Relaxed structures from a DFT study of P substituting for Ni at the Σ5 (210)[001] symmetric tilt grain boundary in CsCl-type NiAl

They can include metastable forms and reference structures, such as a clean host or a free molecule. Learned potentials proposed many of the starting structures, and made any amorphous part.

A periodic cell (Al88Ni87P), relaxed in r2SCAN with the first 24 atoms held:
176
Lattice="5.7275 6.4036 0 -5.7275 6.4036 0 0 0 28.8485" pbc="T T T"
Al -2.148 4.396 0.746
Al 0.716 4.396 0.746
Al 3.58 4.396 0.746
Al 0.716 10.8 0.746
Ni -3.58 6.177 1.605
Ni -0.716 6.177 1.605
Ni 2.148 6.177 1.605
Ni 5.012 6.177 1.605
Al 0.716 1.721 1.888
Al -2.148 8.125 1.888
Al 0.716 8.125 1.888
Al 3.58 8.125 1.888
Ni -2.148 4.043 27.233
Ni 0.716 4.044 27.233
Ni 3.58 4.043 27.233
Ni 0.716 10.447 27.233
Al -0.716 2.226 28.099
Al -3.58 8.63 28.099
Al -0.716 8.63 28.099
Al 2.148 8.63 28.099
Ni -5.012 6.721 28.502
Ni -2.148 6.721 28.502
Ni 0.716 6.721 28.502
Ni 3.58 6.721 28.502
Ni -0.719 3.612 2.634
Ni 2.145 3.614 2.637
Ni -0.717 10.015 2.636
Ni 2.146 10.018 2.637
Al -2.15 5.538 3.385
Al 0.712 5.537 3.386
Al 3.575 5.536 3.384
Al 0.713 11.941 3.384
Ni -0.723 1.112 3.919
Ni -3.584 7.517 3.919
Ni -0.719 7.518 3.928
Ni 2.141 7.516 3.92
Al -2.155 2.987 4.573
Al 0.708 2.986 4.571
Al -2.153 9.39 4.575
Al 0.711 9.391 4.575
Ni -3.585 4.885 5.257
Ni -0.725 4.882 5.258
Ni 2.138 4.88 5.256
Ni -0.723 11.289 5.254
Al -5.023 6.826 5.859
Al -2.155 6.823 5.867
Al 0.706 6.82 5.869
Al 3.569 6.823 5.863
Ni -0.73 2.327 6.478
Ni -3.595 8.725 6.476
Ni -0.722 8.73 6.491
Ni 2.14 8.723 6.483
Al -2.163 4.257 7.164
Al 0.703 4.256 7.162
Al 3.569 4.256 7.153
Al 0.706 10.66 7.154
Ni -3.602 6.196 7.792
Ni -0.73 6.184 7.81
Ni 2.139 6.186 7.8
Ni 4.999 6.195 7.791
Al 0.691 1.714 8.422
Al -2.166 8.103 8.415
Al 0.709 8.093 8.433
Al 3.567 8.111 8.428
Ni -0.725 10.011 9.043
Ni 2.142 3.648 9.065
Ni -0.736 3.653 9.079
Ni 2.114 10.043 9.07
Al -2.189 5.549 9.729
Al 3.576 5.543 9.718
Al 0.712 5.553 9.733
Al 0.689 11.947 9.715
Ni -3.606 7.481 10.333
Ni -0.745 1.066 10.39
Ni -0.755 7.442 10.376
Ni 2.158 7.449 10.377
Al -2.183 3.013 10.944
Al 0.71 3.027 10.943
Al -2.178 9.383 10.945
Al 0.701 9.355 10.966
Ni -0.736 11.234 11.6
Ni -3.659 4.876 11.691
Ni -0.748 4.917 11.653
Ni 2.185 4.907 11.7
Al -5.037 6.854 12.236
Al -2.217 6.81 12.317
Al 0.688 6.827 12.29
Al 3.627 6.796 12.361
Ni 2.096 2.348 12.797
Ni -0.735 2.444 12.753
Ni -0.793 8.737 12.807
Ni 2.208 8.672 12.805
Al 0.74 10.394 13.615
Al -2.184 4.193 13.657
Al 0.691 4.182 13.655
Al 3.557 4.178 13.668
Ni -3.718 6.033 14.087
Ni -0.743 6.086 14.073
Ni 2.072 6.079 14.087
P 5.3 6.038 14.328
Al -0.694 2.14 15.165
Al -3.573 8.404 15.162
Al -0.713 8.386 15.18
Al 2.189 8.361 15.179
Ni 3.757 6.554 15.911
Ni -2.189 6.615 16.023
Ni 0.704 6.619 16.038
Ni -5.038 6.655 16.098
Al -3.565 4.658 16.337
Al -0.716 4.701 16.338
Al 2.158 4.687 16.312
Al -0.675 10.986 16.48
Ni -2.125 2.765 17.067
Ni 0.725 2.782 17.075
Ni 0.761 9.142 17.068
Ni -2.165 9.168 17.071
Al 2.191 7.224 17.774
Al -0.72 7.252 17.813
Al -0.72 0.863 17.857
Al -3.556 7.265 17.852
Ni 3.587 5.276 18.347
Ni -2.137 5.281 18.365
Ni 0.726 5.28 18.351
Ni 0.75 11.692 18.373
Al -0.706 3.404 19.016
Al 2.157 3.405 19.018
Al -0.698 9.794 19.022
Al 2.164 9.798 19.009
Ni 0.726 1.51 19.713
Ni -2.127 7.916 19.712
Ni 0.737 7.901 19.679
Ni 3.575 7.903 19.69
Al -3.564 5.969 20.317
Al -0.703 5.965 20.302
Al 2.157 5.96 20.299
Al 5.02 5.962 20.308
Ni -2.141 4.058 20.921
Ni 0.726 4.057 20.922
Ni 3.594 4.052 20.928
Ni 0.729 10.464 20.921
Al -0.714 2.124 21.604
Al -3.569 8.529 21.611
Al -0.697 8.526 21.605
Al 2.155 8.526 21.602
Ni -5.006 6.593 22.245
Ni -2.133 6.59 22.244
Ni 0.726 6.585 22.242
Ni 3.584 6.585 22.239
Al -3.572 4.672 22.866
Al -0.709 4.668 22.864
Al 2.156 4.667 22.865
Al -0.706 11.074 22.866
Ni -2.145 2.734 23.521
Ni 0.72 2.734 23.522
Ni -2.137 9.136 23.525
Ni 0.726 9.136 23.521
Al -0.713 0.831 24.167
Al -3.574 7.235 24.167
Al -0.706 7.234 24.168
Al 2.154 7.233 24.167
Ni -2.141 5.324 24.8
Ni 0.721 5.319 24.801
Ni 3.584 5.32 24.8
Ni 0.721 11.726 24.8
Al -0.714 3.392 25.398
Al 2.151 3.391 25.398
Al -0.71 9.796 25.399
Al 2.152 9.797 25.398
Ni 0.718 1.505 26.108
Ni -2.144 7.909 26.106
Ni 0.721 7.909 26.107
Ni 3.583 7.909 26.108
Al -3.578 5.967 26.73
Al -0.714 5.967 26.731
Al 2.15 5.966 26.731
Al 5.013 5.966 26.73

A periodic cell (Al88Ni87P), relaxed in r2SCAN with the first 24 atoms held:
176
Lattice="5.7275 6.4036 0 -5.7275 6.4036 0 0 0 28.8485" pbc="T T T"
Al -2.148 4.396 0.746
Al 0.716 4.396 0.746
Al 3.58 4.396 0.746
Al 0.716 10.8 0.746
Ni -3.58 6.177 1.605
Ni -0.716 6.177 1.605
Ni 2.148 6.177 1.605
Ni 5.012 6.177 1.605
Al 0.716 1.721 1.888
Al -2.148 8.125 1.888
Al 0.716 8.125 1.888
Al 3.58 8.125 1.888
Ni -2.148 4.043 27.233
Ni 0.716 4.044 27.233
Ni 3.58 4.043 27.233
Ni 0.716 10.447 27.233
Al -0.716 2.226 28.099
Al -3.58 8.63 28.099
Al -0.716 8.63 28.099
Al 2.148 8.63 28.099
Ni -5.012 6.721 28.502
Ni -2.148 6.721 28.502
Ni 0.716 6.721 28.502
Ni 3.58 6.721 28.502
Ni -0.715 3.614 2.639
Ni 2.149 3.613 2.638
Ni -0.716 10.017 2.637
Ni 2.148 10.017 2.638
Al -2.148 5.538 3.387
Al 0.717 5.538 3.388
Al 3.58 5.538 3.388
Al 0.715 11.941 3.388
Ni -0.716 1.114 3.925
Ni -3.58 7.516 3.922
Ni -0.717 7.516 3.923
Ni 2.147 7.518 3.925
Al -2.148 2.989 4.577
Al 0.717 2.989 4.578
Al -2.148 9.392 4.578
Al 0.714 9.393 4.578
Ni -3.581 4.886 5.261
Ni -0.715 4.886 5.261
Ni 2.148 4.886 5.264
Ni -0.718 11.289 5.264
Al -5.012 6.826 5.872
Al -2.149 6.827 5.871
Al 0.714 6.826 5.872
Al 3.579 6.825 5.873
Ni -0.717 2.326 6.484
Ni -3.58 8.731 6.486
Ni -0.718 8.732 6.486
Ni 2.146 8.73 6.484
Al -2.15 4.261 7.164
Al 0.714 4.261 7.169
Al 3.578 4.26 7.172
Al 0.714 10.664 7.169
Ni -3.58 6.197 7.809
Ni -0.719 6.197 7.81
Ni 2.144 6.195 7.812
Ni 5.011 6.195 7.811
Al 0.714 1.713 8.43
Al -2.15 8.118 8.435
Al 0.713 8.116 8.43
Al 3.577 8.112 8.432
Ni -0.726 3.644 9.075
Ni 2.139 3.651 9.089
Ni 2.152 10.047 9.075
Ni -0.713 10.055 9.089
Al -2.151 5.556 9.738
Al 0.706 5.552 9.742
Al 3.577 5.553 9.737
Al 0.72 11.955 9.741
Ni -0.713 1.062 10.371
Ni -3.592 7.472 10.371
Ni -0.711 7.471 10.371
Ni 2.138 7.465 10.371
Al -2.152 2.991 10.964
Al 0.704 3.001 10.963
Al -2.152 9.399 10.964
Al 0.72 9.404 10.963
Ni -3.568 4.893 11.701
Ni -0.736 4.893 11.701
Ni 2.142 4.882 11.679
Ni -0.716 11.286 11.678
Al -5.007 6.813 12.329
Al -2.152 6.844 12.287
Al 0.703 6.812 12.33
Al 3.576 6.818 12.293
Ni -0.712 2.327 12.796
Ni -3.593 8.749 12.797
Ni -0.712 8.749 12.796
Ni 2.135 8.73 12.796
Al 0.698 4.185 13.647
Al 0.726 10.587 13.647
Al -2.152 4.099 13.658
Al 3.577 4.136 13.665
Ni 2.17 6.051 14.078
Ni 4.983 6.051 14.078
Ni -3.513 6.077 14.162
Ni -0.792 6.077 14.163
Al -3.7 8.473 15.134
Al -0.603 8.472 15.134
Al -0.75 1.981 15.158
Al 2.176 8.385 15.158
P -2.154 6.577 15.814
Ni -5.088 6.616 16.04
Ni 0.786 6.617 16.038
Ni 3.576 6.619 16.056
Al -3.691 4.595 16.304
Al -0.612 4.597 16.304
Al 2.177 4.659 16.33
Al -0.752 11.062 16.33
Ni -2.151 2.818 17.029
Ni -2.152 9.126 17.033
Ni 0.748 2.729 17.076
Ni 0.676 9.131 17.076
Al -0.738 0.868 17.839
Al -3.643 7.252 17.838
Al -0.66 7.252 17.838
Al 2.164 7.272 17.839
Ni -2.151 5.312 18.183
Ni 0.714 5.271 18.325
Ni 0.712 11.674 18.325
Ni 3.577 5.297 18.374
Al -0.735 3.424 18.997
Al 2.149 3.403 19.004
Al -0.723 9.806 19.004
Al 2.161 9.827 18.997
Ni -2.15 7.891 19.631
Ni 0.688 1.528 19.716
Ni 0.738 7.932 19.716
Ni 3.577 7.932 19.72
Al -3.57 5.957 20.274
Al -0.73 5.958 20.275
Al 2.138 5.968 20.3
Al 5.016 5.968 20.3
Ni 0.698 4.066 20.907
Ni 3.578 4.064 20.904
Ni 0.73 10.469 20.906
Ni -2.15 4.038 20.961
Al -0.715 2.126 21.619
Al -3.572 8.528 21.585
Al -0.728 8.528 21.585
Al 2.143 8.529 21.619
Ni -5.005 6.591 22.23
Ni -2.15 6.577 22.217
Ni 0.706 6.591 22.23
Ni 3.579 6.586 22.239
Al -3.586 4.671 22.867
Al -0.713 4.672 22.867
Al 2.144 4.67 22.854
Al -0.715 11.073 22.853
Ni -2.149 2.733 23.531
Ni 0.727 2.732 23.518
Ni -2.149 9.139 23.509
Ni 0.702 9.136 23.517
Al -0.711 0.83 24.163
Al -3.575 7.233 24.159
Al -0.722 7.233 24.159
Al 2.142 7.233 24.162
Ni -2.149 5.318 24.798
Ni 0.717 5.323 24.797
Ni 3.579 5.325 24.793
Ni 0.713 11.725 24.797
Al -0.711 3.393 25.398
Al 2.151 3.394 25.394
Al -0.72 9.797 25.395
Al 2.142 9.796 25.398
Ni 0.721 1.505 26.105
Ni -2.149 7.908 26.107
Ni 0.71 7.908 26.106
Ni 3.579 7.912 26.096
Al -3.58 5.966 26.728
Al -0.716 5.967 26.728
Al 2.148 5.969 26.728
Al 5.011 5.968 26.728

A periodic cell (Al88Ni87P), relaxed in r2SCAN with the first 24 atoms held:
176
Lattice="5.7275 6.4036 0 -5.7275 6.4036 0 0 0 28.8485" pbc="T T T"
Al -2.148 4.396 0.746
Al 0.716 4.396 0.746
Al 3.58 4.396 0.746
Al 0.716 10.8 0.746
Ni -3.58 6.177 1.605
Ni -0.716 6.177 1.605
Ni 2.148 6.177 1.605
Ni 5.012 6.177 1.605
Al 0.716 1.721 1.888
Al -2.148 8.125 1.888
Al 0.716 8.125 1.888
Al 3.58 8.125 1.888
Ni -2.148 4.043 27.233
Ni 0.716 4.044 27.233
Ni 3.58 4.043 27.233
Ni 0.716 10.447 27.233
Al -0.716 2.226 28.099
Al -3.58 8.63 28.099
Al -0.716 8.63 28.099
Al 2.148 8.63 28.099
Ni -5.012 6.721 28.502
Ni -2.148 6.721 28.502
Ni 0.716 6.721 28.502
Ni 3.58 6.721 28.502
Ni -0.715 3.606 2.631
Ni 2.147 3.608 2.631
Ni -0.716 10.01 2.63
Ni 2.15 10.01 2.628
Al -2.148 5.518 3.379
Al 0.716 5.519 3.381
Al 3.58 5.519 3.379
Al 0.716 11.922 3.377
Ni -0.715 1.094 3.913
Ni -3.583 7.496 3.912
Ni -0.719 7.491 3.911
Ni 2.151 7.495 3.913
Al -2.145 2.962 4.559
Al 0.715 2.963 4.561
Al -2.15 9.362 4.558
Al 0.714 9.361 4.554
Ni -3.588 4.841 5.244
Ni -0.715 11.246 5.247
Ni 2.154 4.847 5.255
Ni -0.719 4.856 5.263
Al -5.015 6.781 5.847
Al -2.158 6.781 5.843
Al 0.717 6.781 5.842
Al 3.587 6.782 5.846
Ni -0.72 8.677 6.445
Ni 2.147 8.679 6.446
Ni -0.714 2.283 6.463
Ni -3.583 8.68 6.459
Al -2.161 4.193 7.144
Al 0.721 4.189 7.145
Al 0.707 10.595 7.146
Al 3.589 4.191 7.151
Ni -3.593 6.122 7.771
Ni -0.73 6.121 7.758
Ni 2.16 6.12 7.755
Ni 5.019 6.121 7.776
Al 0.719 1.638 8.401
Al -2.158 8.041 8.381
Al 0.714 8.037 8.371
Al 3.578 8.038 8.386
Ni -0.731 3.544 9.045
Ni 2.121 9.954 9.049
Ni 2.175 3.546 9.069
Ni -0.712 9.948 9.083
Al 0.716 5.43 9.637
Al -2.177 5.453 9.689
Al 3.588 5.464 9.69
Al 0.721 11.875 9.704
Ni -0.732 7.355 10.236
Ni -0.712 0.976 10.326
Ni -3.566 7.407 10.336
Ni 2.134 7.389 10.28
Al -2.173 2.898 10.922
Al 0.699 2.91 10.935
Al -2.088 9.276 11.012
Al 0.687 9.273 10.982
Ni -0.775 4.785 11.613
Ni 2.193 4.753 11.62
Ni -0.69 11.221 11.642
Ni -3.619 4.779 11.662
Al 0.716 6.587 12.02
Al 3.587 6.716 12.219
Al -2.139 6.766 12.235
Al -5.018 6.753 12.268
Ni -0.758 2.259 12.785
Ni -3.628 8.667 12.786
Ni 2.2 8.66 12.845
Al -2.152 4.144 13.627
Al 0.712 4.101 13.596
Al 3.545 4.141 13.604
Al 0.715 10.585 13.638
P 0.516 7.854 13.938
Ni -0.698 5.994 14.034
Ni 4.985 6.04 14.071
Ni -3.545 6.104 14.058
Ni 2.123 6.094 14.052
Al -0.664 2.015 15.16
Al -3.604 8.457 15.16
Al 2.343 8.55 15.319
Al -0.952 8.695 15.421
Ni -4.989 6.672 16.034
Ni -2.17 6.701 16.038
Ni 3.63 6.672 16.046
Ni 0.662 6.836 15.978
Al -3.572 4.732 16.327
Al -0.709 4.765 16.286
Al 2.121 4.795 16.29
Al -0.701 11.164 16.387
Ni -2.051 2.85 17.127
Ni 0.716 2.866 17.055
Ni -2.281 9.29 17.2
Ni 0.74 9.27 17.155
Al -0.69 0.903 17.837
Al -3.596 7.313 17.841
Al -0.742 7.343 17.843
Al 2.158 7.322 17.815
Ni -2.134 5.335 18.346
Ni 0.696 5.378 18.305
Ni 3.556 5.342 18.366
Ni 0.739 11.736 18.381
Al -0.69 3.474 19.041
Al -0.728 9.879 19.043
Al 2.177 9.867 19.039
Al 2.092 3.49 19.068
Ni 0.712 1.548 19.727
Ni -2.171 7.987 19.711
Ni 0.72 7.981 19.692
Ni 3.597 7.961 19.696
Al -3.567 6.017 20.315
Al -0.716 6.031 20.3
Al 2.134 6.028 20.303
Al 5.008 6.01 20.313
Ni -2.131 4.116 20.94
Ni 3.562 4.121 20.941
Ni 0.726 10.516 20.933
Ni 0.7 4.118 20.97
Al -0.718 2.167 21.62
Al -3.586 8.577 21.624
Al -0.717 8.581 21.606
Al 2.152 8.574 21.605
Ni -5.011 6.625 22.247
Ni -2.145 6.639 22.241
Ni 0.712 6.637 22.239
Ni 3.576 6.629 22.244
Al -3.576 4.709 22.873
Al -0.721 4.715 22.885
Al 2.144 4.714 22.882
Al -0.716 11.111 22.872
Ni -2.151 2.763 23.527
Ni 0.713 2.765 23.538
Ni -2.146 9.171 23.526
Ni 0.718 9.17 23.519
Al -0.718 0.856 24.171
Al -3.578 7.261 24.171
Al -0.715 7.264 24.171
Al 2.146 7.261 24.17
Ni -2.149 5.348 24.811
Ni 0.715 5.348 24.814
Ni 3.58 5.345 24.809
Ni 0.716 11.75 24.804
Al -0.719 3.411 25.403
Al 2.15 3.411 25.402
Al -0.714 9.813 25.399
Al 2.146 9.814 25.399
Ni 0.715 1.519 26.106
Ni -2.146 7.92 26.111
Ni 0.716 7.919 26.112
Ni 3.578 7.92 26.11
Al -3.58 5.975 26.734
Al -0.717 5.974 26.736
Al 2.149 5.974 26.735
Al 5.012 5.974 26.734

A periodic cell (Al88Ni87P), relaxed in r2SCAN with the first 24 atoms held:
176
Lattice="5.7275 6.4036 0 -5.7275 6.4036 0 0 0 28.8485" pbc="T T T"
Al -2.148 4.396 0.746
Al 0.716 4.396 0.746
Al 3.58 4.396 0.746
Al 0.716 10.8 0.746
Ni -3.58 6.177 1.605
Ni -0.716 6.177 1.605
Ni 2.148 6.177 1.605
Ni 5.012 6.177 1.605
Al 0.716 1.721 1.888
Al -2.148 8.125 1.888
Al 0.716 8.125 1.888
Al 3.58 8.125 1.888
Ni -2.148 4.043 27.233
Ni 0.716 4.044 27.233
Ni 3.58 4.043 27.233
Ni 0.716 10.447 27.233
Al -0.716 2.226 28.099
Al -3.58 8.63 28.099
Al -0.716 8.63 28.099
Al 2.148 8.63 28.099
Ni -5.012 6.721 28.502
Ni -2.148 6.721 28.502
Ni 0.716 6.721 28.502
Ni 3.58 6.721 28.502
Ni -0.717 3.616 2.634
Ni 2.145 3.616 2.636
Ni -0.717 10.018 2.632
Ni 2.149 10.021 2.636
Al -2.144 5.548 3.386
Al 0.711 5.547 3.388
Al 3.574 5.544 3.385
Al 0.714 11.949 3.383
Ni -0.721 1.116 3.921
Ni -3.585 7.522 3.922
Ni -0.718 7.537 3.944
Ni 2.145 7.525 3.928
Al -2.148 2.999 4.575
Al 0.707 2.998 4.575
Al -2.157 9.406 4.573
Al 0.716 9.407 4.571
Ni -3.577 4.905 5.249
Ni -0.724 11.314 5.249
Ni -0.72 4.9 5.266
Ni 2.134 4.897 5.258
Al -5.022 6.843 5.871
Al -2.155 6.84 5.874
Al 0.712 6.833 5.881
Al 3.576 6.84 5.875
Ni -0.724 2.343 6.486
Ni -3.599 8.749 6.479
Ni 2.151 8.746 6.48
Ni -0.72 8.755 6.486
Al 3.561 4.283 7.142
Al 0.72 10.691 7.131
Al -2.158 4.279 7.169
Al 0.707 4.278 7.181
Ni -3.599 6.221 7.804
Ni -0.739 6.186 7.824
Ni 2.158 6.202 7.819
Ni 5.007 6.211 7.84
Al 0.711 1.762 8.428
Al -2.172 8.121 8.415
Al 0.721 8.097 8.412
Al 3.563 8.149 8.428
Ni -0.713 10.005 8.941
Ni -0.747 3.688 9.114
Ni 2.183 3.703 9.104
Ni 2.096 10.091 9.064
Al 0.698 5.588 9.74
Al -2.201 5.581 9.766
Al 3.631 5.565 9.78
Al 0.679 11.991 9.751
Ni -0.725 1.204 10.331
Ni 2.195 7.432 10.393
Ni -3.608 7.512 10.37
Ni -0.758 7.507 10.358
Al 0.741 9.337 10.881
Al -2.134 9.462 10.938
Al -2.204 3.052 10.978
Al 0.717 3.056 10.974
Ni -0.747 4.925 11.683
Ni 2.073 4.941 11.685
Ni -3.73 4.893 11.76
P -0.472 11.204 12.06
Al -2.146 6.894 12.326
Al 0.655 6.885 12.314
Al 3.567 6.858 12.34
Al -4.935 7.011 12.348
Ni -0.752 2.375 12.78
Ni 2.1 8.773 12.831
Ni -3.499 8.875 12.811
Ni -0.685 8.958 12.809
Al -2.15 4.148 13.675
Al 0.683 4.156 13.679
Al 3.494 4.176 13.935
Ni 5.111 5.983 14
Ni -0.741 6.037 14.087
Ni -3.535 6.06 14.1
Ni 2.073 6.083 14.06
Al 0.85 10.45 14.102
Al -0.701 1.929 15.143
Al -3.592 8.344 15.173
Al -0.721 8.342 15.158
Al 2.196 8.31 15.193
Ni -5.017 6.534 16.025
Ni 3.621 6.505 15.976
Ni 0.695 6.564 16.042
Ni -2.124 6.585 16.056
Al -0.714 4.618 16.337
Al -3.515 4.643 16.415
Al 2.111 4.631 16.377
Al -0.709 11.014 16.412
Ni 0.75 9.146 17.031
Ni -2.112 2.702 17.072
Ni 0.698 2.71 17.066
Ni -2.169 9.139 17.061
Al -3.581 7.213 17.819
Al -0.703 7.239 17.829
Al 2.165 7.202 17.797
Al 5.013 7.191 17.812
Ni 3.571 5.234 18.369
Ni -2.118 5.261 18.388
Ni 0.706 5.252 18.375
Ni 0.734 11.646 18.382
Al -0.71 3.357 19.016
Al 2.14 3.358 19.01
Al -0.705 9.762 19.005
Al 2.165 9.762 19.006
Ni 0.716 1.458 19.696
Ni -2.144 7.877 19.7
Ni 0.733 7.874 19.699
Ni 3.583 7.862 19.686
Al -3.571 5.935 20.316
Al -0.706 5.942 20.321
Al 2.151 5.932 20.31
Al 5.014 5.928 20.31
Ni -2.14 4.03 20.919
Ni 0.719 4.027 20.92
Ni 3.582 4.02 20.915
Ni 0.725 10.428 20.913
Al -0.714 2.098 21.602
Al -3.579 8.501 21.604
Al -0.708 8.504 21.603
Al 2.157 8.503 21.603
Ni -5.01 6.568 22.244
Ni -2.143 6.571 22.25
Ni 3.584 6.567 22.242
Ni 0.724 6.57 22.251
Al 2.152 4.649 22.862
Al -3.576 4.651 22.862
Al -0.712 4.651 22.865
Al -0.712 11.052 22.86
Ni -2.144 2.721 23.521
Ni 0.718 2.719 23.52
Ni -2.144 9.121 23.52
Ni 0.721 9.122 23.519
Al -0.714 0.818 24.167
Al -3.579 7.222 24.168
Al -0.711 7.223 24.17
Al 2.154 7.223 24.169
Ni -2.146 5.312 24.799
Ni 0.72 5.311 24.799
Ni 3.583 5.309 24.797
Ni 0.717 11.713 24.797
Al -0.714 3.385 25.398
Al 2.149 3.384 25.398
Al -0.714 9.787 25.397
Al 2.15 9.788 25.398
Ni 0.717 1.5 26.108
Ni -2.147 7.903 26.108
Ni 0.719 7.904 26.109
Ni 3.583 7.904 26.108
Al -3.58 5.963 26.729
Al -0.715 5.963 26.73
Al 2.15 5.963 26.73
Al 5.013 5.963 26.729

A periodic cell (Al88Ni87P), relaxed in r2SCAN with the first 24 atoms held:
176
Lattice="5.7275 6.4036 0 -5.7275 6.4036 0 0 0 28.8485" pbc="T T T"
Al -2.148 4.396 0.746
Al 0.716 4.396 0.746
Al 3.58 4.396 0.746
Al 0.716 10.8 0.746
Ni -3.58 6.177 1.605
Ni -0.716 6.177 1.605
Ni 2.148 6.177 1.605
Ni 5.012 6.177 1.605
Al 0.716 1.721 1.888
Al -2.148 8.125 1.888
Al 0.716 8.125 1.888
Al 3.58 8.125 1.888
Ni -2.148 4.043 27.233
Ni 0.716 4.044 27.233
Ni 3.58 4.043 27.233
Ni 0.716 10.447 27.233
Al -0.716 2.226 28.099
Al -3.58 8.63 28.099
Al -0.716 8.63 28.099
Al 2.148 8.63 28.099
Ni -5.012 6.721 28.502
Ni -2.148 6.721 28.502
Ni 0.716 6.721 28.502
Ni 3.58 6.721 28.502
Ni -0.716 3.615 2.635
Ni 2.148 3.615 2.636
Ni -0.713 10.019 2.635
Ni 2.15 10.018 2.633
Al -2.147 5.542 3.382
Al 0.716 5.54 3.384
Al 3.581 5.538 3.384
Al 0.718 11.945 3.383
Ni -0.718 1.116 3.918
Ni -3.579 7.523 3.919
Ni -0.713 7.522 3.918
Ni 2.149 7.519 3.917
Al -2.15 2.992 4.572
Al 0.713 2.993 4.571
Al -2.144 9.397 4.572
Al 0.722 9.396 4.571
Ni -3.577 4.895 5.254
Ni -0.721 4.892 5.254
Ni 2.147 4.888 5.255
Ni -0.708 11.294 5.254
Al -5.01 6.836 5.861
Al -2.147 6.838 5.86
Al 0.716 6.831 5.863
Al 3.58 6.828 5.864
Ni -0.724 2.331 6.477
Ni -3.582 8.745 6.473
Ni -0.705 8.74 6.476
Ni 2.152 8.73 6.48
Al -2.155 4.267 7.159
Al 0.704 4.27 7.154
Al 3.586 4.271 7.153
Al 0.732 10.672 7.158
Ni -3.575 6.219 7.796
Ni -0.725 6.208 7.795
Ni 2.144 6.197 7.797
Ni 5.022 6.203 7.795
Al 0.711 1.726 8.413
Al -2.143 8.137 8.407
Al 0.72 8.119 8.426
Al 3.579 8.113 8.433
Ni 2.137 3.675 9.047
Ni -0.743 3.656 9.069
Ni 2.16 10.048 9.091
Ni -0.687 10.072 9.054
Al -2.157 5.562 9.729
Al 0.696 5.568 9.718
Al 3.589 5.571 9.714
Al 0.739 11.966 9.723
Ni -3.569 7.504 10.332
Ni -0.692 1.059 10.371
Ni -0.735 7.477 10.357
Ni 2.137 7.454 10.383
Al 0.693 3.025 10.913
Al -2.13 9.448 10.889
Al -2.141 2.966 10.982
Al 0.719 9.393 10.955
Ni 2.134 4.93 11.636
Ni -3.563 4.853 11.676
Ni -0.742 4.89 11.673
Ni -0.69 11.312 11.651
Al -4.958 6.817 12.29
Al -2.179 6.837 12.305
Al 0.67 6.828 12.319
Al 3.596 6.83 12.308
Ni 2.166 2.44 12.655
Ni -0.639 2.321 12.817
Ni 2.119 8.709 12.82
Ni -0.773 8.775 12.753
Al -2.126 4.079 13.647
Al 0.714 4.198 13.634
Al 3.572 4.211 13.608
Al 0.688 10.529 13.642
Ni -3.561 5.922 14.087
Ni -0.791 6.046 14.102
Ni 2.133 6.093 14.083
Ni 5.052 6.078 14.067
Al -3.922 8.199 14.803
Al -0.624 8.387 15.066
Al -0.815 1.989 15.197
Al 2.164 8.376 15.194
Ni 0.654 6.668 16.048
Ni -2.247 6.78 16.03
Ni -5.06 6.558 16.055
Ni 3.607 6.562 16.064
Al -3.575 4.669 16.324
Al -0.757 4.703 16.319
Al 2.065 4.778 16.291
Al -0.75 10.999 16.347
P -2.516 9.021 16.644
Ni 0.803 2.743 16.968
Ni -2.158 2.777 17.084
Ni 0.769 9.156 17.079
Al -0.703 0.864 17.841
Al -0.742 7.231 17.848
Al 2.142 7.25 17.827
Al -3.65 7.136 17.912
Ni 0.746 5.252 18.348
Ni 0.636 11.594 18.343
Ni -2.145 5.274 18.354
Ni 3.576 5.366 18.439
Al -0.688 3.386 18.991
Al 2.168 3.369 18.999
Al -0.776 9.757 18.986
Al 2.144 9.791 19.025
Ni 0.753 1.5 19.74
Ni 0.661 7.904 19.688
Ni 3.588 7.897 19.696
Ni -2.16 7.819 19.822
Al -3.595 5.903 20.335
Al -0.714 5.917 20.317
Al 2.126 5.965 20.318
Al 5.022 5.955 20.326
Ni -2.14 4.002 20.921
Ni 0.721 4.033 20.926
Ni 3.571 4.033 20.889
Ni 0.691 10.424 20.921
Al -0.715 2.104 21.616
Al -3.584 8.514 21.645
Al -0.718 8.509 21.634
Al 2.135 8.506 21.603
Ni 3.572 6.571 22.241
Ni -5.015 6.571 22.263
Ni -2.15 6.567 22.265
Ni 0.712 6.569 22.253
Al -3.587 4.644 22.863
Al -0.715 4.647 22.866
Al 2.148 4.654 22.866
Al -0.725 11.056 22.864
Ni -2.154 2.719 23.525
Ni 0.71 2.722 23.54
Ni -2.147 9.131 23.541
Ni 0.717 9.124 23.529
Al -0.723 0.818 24.173
Al -3.584 7.227 24.182
Al -0.712 7.226 24.179
Al 2.146 7.221 24.171
Ni -2.149 5.322 24.783
Ni 0.716 5.307 24.803
Ni 3.576 5.309 24.801
Ni 0.712 11.716 24.797
Al -0.722 3.387 25.402
Al 2.146 3.386 25.407
Al -0.714 9.79 25.404
Al 2.148 9.792 25.4
Ni 0.712 1.502 26.111
Ni -2.147 7.904 26.114
Ni 0.717 7.905 26.112
Ni 3.576 7.904 26.109
Al -3.58 5.963 26.73
Al -0.716 5.963 26.73
Al 2.147 5.963 26.732
Al 5.011 5.963 26.731
